Relaxed structures from a DFT study of CH3N(CH2)CH3 adsorbed on Ni-terminated δ-Ni2Si(100) (axes b < a < c)

They can include metastable forms and reference structures, such as a clean host or a free molecule. Learned potentials proposed many of the starting structures, and made any amorphous part.

A slab (C3H8NNi48Si24), relaxed in rev-vdW-DF2 with the first 32 atoms held:
84
Lattice="10.2355 0 0 -0.551 10.2207 0 0 0 25" pbc="T T F"
Ni 0.311 1.679 6
Ni 7.85 4.234 6
Ni 5.154 6.789 6
Ni 2.457 9.344 6
Ni 4.737 0.949 6.646
Ni 2.041 3.504 6.646
Ni 9.58 6.059 6.646
Ni 6.883 8.614 6.646
Si 9.008 0.055 6.872
Si 6.311 2.61 6.872
Si 3.615 5.165 6.872
Si 0.918 7.72 6.872
Si 2.542 1.332 7.232
Si -0.155 3.887 7.232
Si 7.384 6.443 7.232
Si 4.687 8.998 7.232
Ni 8.507 2.226 7.459
Ni 5.81 4.782 7.459
Ni 3.114 7.337 7.459
Ni 0.417 9.892 7.459
Ni 6.777 0.401 8.104
Ni 4.081 2.956 8.104
Ni 1.384 5.511 8.104
Ni 8.923 8.067 8.104
Ni 0.762 2.154 8.508
Ni 8.3 4.709 8.508
Ni 5.604 7.264 8.508
Ni 2.907 9.819 8.508
Ni 9.268 0.329 9.154
Ni 6.571 2.884 9.154
Ni 3.874 5.439 9.154
Ni 1.178 7.994 9.154
Si 4.986 1.218 9.26
Si 2.294 3.781 9.365
Si 9.84 6.333 9.353
Si 7.152 8.882 9.356
Si 8.736 2.459 9.786
Si 6.035 5.024 9.782
Si 3.336 7.569 9.796
Si 0.636 10.13 9.798
Ni 2.766 1.577 9.92
Ni 0.078 4.134 9.937
Ni 7.621 6.688 9.936
Ni 4.925 9.241 9.885
Ni 4.464 3.409 10.543
Ni 1.797 5.946 10.537
Ni 9.339 8.505 10.542
Ni 7.208 0.801 10.579
Ni 0.362 1.745 11.031
Ni 7.895 4.281 11.042
Ni 5.209 6.844 11.025
Ni 2.472 9.364 11.075
Ni 4.709 0.922 11.451
Ni 2.059 3.458 11.611
Ni 9.569 6.046 11.584
Ni 6.849 8.614 11.599
Si 6.283 2.576 11.989
Ni 8.503 2.199 12.217
Ni 5.782 4.78 12.205
Ni 3.105 7.268 12.219
Si 4.657 8.979 12.184
Ni 0.348 9.889 12.226
Si 2.547 1.301 12.259
Si -0.154 3.876 12.267
Si 3.546 5.038 12.349
Si 7.377 6.439 12.268
Si 0.869 7.673 12.284
Si 8.325 10.2 12.368
Ni 1.35 5.479 12.906
Ni 8.894 8.032 12.909
Ni 6.623 0.449 12.982
Ni 4.189 2.817 12.975
H 3.414 10.173 14.575
C 5.095 2.334 14.67
N 5.792 1.006 14.777
H 5.841 3.115 14.873
H 4.75 9.227 15.304
C 4.271 10.214 15.26
H 7.632 1.837 15.417
H 4.308 2.39 15.447
H 7.393 0.118 15.847
C 6.899 1.097 15.762
H 4.463 0.273 16.268
H 6.506 1.399 16.751

A slab (C3H8NNi48Si24), relaxed in rev-vdW-DF2 with the first 32 atoms held:
84
Lattice="10.2355 0 0 -0.551 10.2207 0 0 0 25" pbc="T T F"
Ni 0.311 1.679 6
Ni 7.85 4.234 6
Ni 5.154 6.789 6
Ni 2.457 9.344 6
Ni 4.737 0.949 6.646
Ni 2.041 3.504 6.646
Ni 9.58 6.059 6.646
Ni 6.883 8.614 6.646
Si 9.008 0.055 6.872
Si 6.311 2.61 6.872
Si 3.615 5.165 6.872
Si 0.918 7.72 6.872
Si 2.542 1.332 7.232
Si -0.155 3.887 7.232
Si 7.384 6.443 7.232
Si 4.687 8.998 7.232
Ni 8.507 2.226 7.459
Ni 5.81 4.782 7.459
Ni 3.114 7.337 7.459
Ni 0.417 9.892 7.459
Ni 6.777 0.401 8.104
Ni 4.081 2.956 8.104
Ni 1.384 5.511 8.104
Ni 8.923 8.067 8.104
Ni 0.762 2.154 8.508
Ni 8.3 4.709 8.508
Ni 5.604 7.264 8.508
Ni 2.907 9.819 8.508
Ni 9.268 0.329 9.154
Ni 6.571 2.884 9.154
Ni 3.874 5.439 9.154
Ni 1.178 7.994 9.154
Si 2.294 3.776 9.336
Si 9.838 6.326 9.337
Si 4.998 1.22 9.353
Si 7.14 8.89 9.352
Si 8.731 2.463 9.774
Si 6.047 5.015 9.791
Si 3.339 7.575 9.788
Si 0.637 10.141 9.791
Ni 2.78 1.582 9.917
Ni 7.62 6.694 9.916
Ni 4.912 9.235 9.93
Ni 0.08 4.135 9.956
Ni 7.165 0.81 10.514
Ni 4.49 3.4 10.533
Ni 9.344 8.499 10.533
Ni 1.805 5.956 10.579
Ni 5.212 6.823 11.032
Ni 2.488 9.404 11.032
Ni 0.362 1.752 11.051
Ni 7.92 4.288 11.051
Ni 4.707 0.932 11.586
Ni 2.004 3.521 11.573
Ni 9.598 6.022 11.574
Ni 6.867 8.584 11.586
Ni 8.441 2.157 12.117
Si 2.507 1.353 12.248
Ni 5.804 4.75 12.216
Si 3.579 5.118 12.213
Si 7.406 6.409 12.248
Ni 3.125 7.349 12.199
Si 0.873 7.682 12.212
Ni 0.385 9.884 12.215
Si 6.233 2.537 12.308
Si 4.687 8.998 12.266
Si 8.388 10.194 12.308
Si -0.197 3.843 12.366
Ni 6.743 0.365 12.905
Ni 4.038 2.939 12.888
Ni 8.907 8.023 12.887
Ni 1.441 5.572 12.956
C -0.139 3.871 14.322
H 0.19 2.885 14.688
H 9.094 4.081 14.728
N 0.835 4.937 14.761
H 2.426 3.564 14.994
H 9.559 6.402 14.954
C 0.153 5.989 15.545
C 1.931 4.359 15.569
H 2.667 5.143 15.795
H 0.865 6.795 15.767
H 1.532 3.939 16.512
H -0.241 5.568 16.489

A slab (C3H8NNi48Si24), relaxed in rev-vdW-DF2 with the first 32 atoms held:
84
Lattice="10.2355 0 0 -0.551 10.2207 0 0 0 25" pbc="T T F"
Ni 0.311 1.679 6
Ni 7.85 4.234 6
Ni 5.154 6.789 6
Ni 2.457 9.344 6
Ni 4.737 0.949 6.646
Ni 2.041 3.504 6.646
Ni 9.58 6.059 6.646
Ni 6.883 8.614 6.646
Si 9.008 0.055 6.872
Si 6.311 2.61 6.872
Si 3.615 5.165 6.872
Si 0.918 7.72 6.872
Si 2.542 1.332 7.232
Si -0.155 3.887 7.232
Si 7.384 6.443 7.232
Si 4.687 8.998 7.232
Ni 8.507 2.226 7.459
Ni 5.81 4.782 7.459
Ni 3.114 7.337 7.459
Ni 0.417 9.892 7.459
Ni 6.777 0.401 8.104
Ni 4.081 2.956 8.104
Ni 1.384 5.511 8.104
Ni 8.923 8.067 8.104
Ni 0.762 2.154 8.508
Ni 8.3 4.709 8.508
Ni 5.604 7.264 8.508
Ni 2.907 9.819 8.508
Ni 9.268 0.329 9.154
Ni 6.571 2.884 9.154
Ni 3.874 5.439 9.154
Ni 1.178 7.994 9.154
Si 4.999 1.213 9.319
Si 2.291 3.779 9.319
Si 9.83 6.339 9.357
Si 7.149 8.879 9.358
Si 6.05 5.035 9.731
Si 8.742 2.474 9.79
Si 3.348 7.585 9.79
Si 0.648 10.136 9.789
Ni 2.79 1.594 9.915
Ni 0.072 4.14 9.936
Ni 4.927 9.238 9.936
Ni 7.615 6.686 9.956
Ni 7.223 0.816 10.517
Ni 1.774 5.979 10.517
Ni 9.346 8.513 10.541
Ni 4.542 3.443 10.603
Ni 0.375 1.725 11.042
Ni 2.499 9.41 11.042
Ni 7.786 4.264 11.075
Ni 5.187 6.726 11.075
Ni 4.713 0.947 11.546
Ni 2.04 3.479 11.545
Ni 9.536 6.01 11.59
Ni 6.836 8.568 11.59
Si 6.284 2.546 12.061
Si 3.552 5.135 12.06
Ni 8.509 2.18 12.204
Ni 3.067 7.336 12.204
Ni 0.394 9.868 12.224
Si 2.542 1.333 12.26
Si -0.164 3.857 12.27
Si 7.342 6.398 12.289
Si 0.824 7.642 12.291
Si 4.658 8.987 12.27
Si 8.384 10.177 12.291
Ni 5.745 4.713 12.583
Ni 6.732 0.383 12.859
Ni 1.368 5.465 12.859
Ni 8.87 8.011 12.9
Ni 4.059 2.934 12.978
C 5.432 4.381 14.531
N 4.44 3.341 14.878
H 6.427 4.104 14.908
H 5.112 5.361 14.91
H 2.851 4.725 15.048
H 5.895 1.818 15.059
C 5.027 2.203 15.615
C 3.273 3.878 15.609
H 4.281 1.403 15.701
H 2.508 3.096 15.694
H 5.351 2.528 16.621
H 3.579 4.218 16.615

A slab (C3H8NNi48Si24), relaxed in rev-vdW-DF2 with the first 32 atoms held:
84
Lattice="10.2355 0 0 -0.551 10.2207 0 0 0 25" pbc="T T F"
Ni 0.311 1.679 6
Ni 7.85 4.234 6
Ni 5.154 6.789 6
Ni 2.457 9.344 6
Ni 4.737 0.949 6.646
Ni 2.041 3.504 6.646
Ni 9.58 6.059 6.646
Ni 6.883 8.614 6.646
Si 9.008 0.055 6.872
Si 6.311 2.61 6.872
Si 3.615 5.165 6.872
Si 0.918 7.72 6.872
Si 2.542 1.332 7.232
Si -0.155 3.887 7.232
Si 7.384 6.443 7.232
Si 4.687 8.998 7.232
Ni 8.507 2.226 7.459
Ni 5.81 4.782 7.459
Ni 3.114 7.337 7.459
Ni 0.417 9.892 7.459
Ni 6.777 0.401 8.104
Ni 4.081 2.956 8.104
Ni 1.384 5.511 8.104
Ni 8.923 8.067 8.104
Ni 0.762 2.154 8.508
Ni 8.3 4.709 8.508
Ni 5.604 7.264 8.508
Ni 2.907 9.819 8.508
Ni 9.268 0.329 9.154
Ni 6.571 2.884 9.154
Ni 3.874 5.439 9.154
Ni 1.178 7.994 9.154
Si 9.832 6.325 9.254
Si 4.997 1.224 9.353
Si 2.308 3.77 9.358
Si 7.136 8.895 9.358
Si 8.73 2.458 9.8
Si 6.032 5.015 9.795
Si 3.342 7.571 9.779
Si 0.64 10.133 9.783
Ni 2.778 1.577 9.939
Ni 0.08 4.126 9.897
Ni 7.615 6.691 9.898
Ni 4.919 9.246 9.935
Ni 7.192 0.839 10.539
Ni 4.495 3.394 10.541
Ni 1.812 5.913 10.571
Ni 9.301 8.526 10.562
Ni 0.368 1.728 11.03
Ni 5.207 6.846 11.022
Ni 2.499 9.391 11.042
Ni 7.866 4.251 11.085
Ni 9.56 6.03 11.441
Ni 4.727 0.934 11.584
Ni 2.001 3.504 11.602
Ni 6.89 8.575 11.601
Si 0.891 7.693 11.981
Ni 8.505 2.154 12.229
Si -0.183 3.876 12.21
Ni 5.739 4.766 12.23
Si 7.356 6.405 12.202
Ni 3.12 7.305 12.194
Ni 0.383 9.881 12.222
Si 2.53 1.322 12.271
Si 6.265 2.554 12.289
Si 4.687 8.988 12.266
Si 8.388 10.134 12.348
Si 3.488 5.082 12.359
Ni 6.746 0.365 12.91
Ni 4.05 2.913 12.907
Ni 1.264 5.574 12.977
Ni 8.999 7.842 12.978
C 9.421 6.759 14.592
H 8.746 5.896 14.654
H 1.416 8.173 14.713
N 0.578 6.226 14.778
H -0.084 4.287 15.328
H 2.478 6.921 15.425
C 1.444 7.283 15.355
H 9.182 7.452 15.426
C 0.562 5.081 15.724
H 1.583 4.689 15.834
H 1.074 7.553 16.362
H 0.182 5.405 16.71
